Relaxed structures: PtAl with Zn on 1 of 12 Al sites

The cell and atoms relaxed within their starting symmetry. The learned potential PET-MAD chose the sites of any additives.

The crystal (Al11Pt12Zn), relaxed in r2SCAN:
{"group": "P3", "cell": {"a": 6.897, "c": 8.461}, "sites": [["Al", "1b", "1/3", "2/3", 0.1773], ["Al", "1c", "2/3", "1/3", 0.8453], ["Al", "3d", 0.103, 0.3917, 0.7178], ["Al", "3d", 0.2697, 0.0412, 0.0525], ["Al", "3d", 0.4334, 0.0632, 0.3862], ["Pt", "1a", 0, 0, 0.8222], ["Pt", "1b", "1/3", "2/3", 0.4877], ["Pt", "1c", "2/3", "1/3", 0.1549], ["Pt", "3d", 0.0402, 0.7658, 0.2793], ["Pt", "3d", 0.0637, 0.6266, 0.948], ["Pt", "3d", 0.4032, 0.3021, 0.6173], ["Zn", "1a", 0, 0, 0.5093]]}
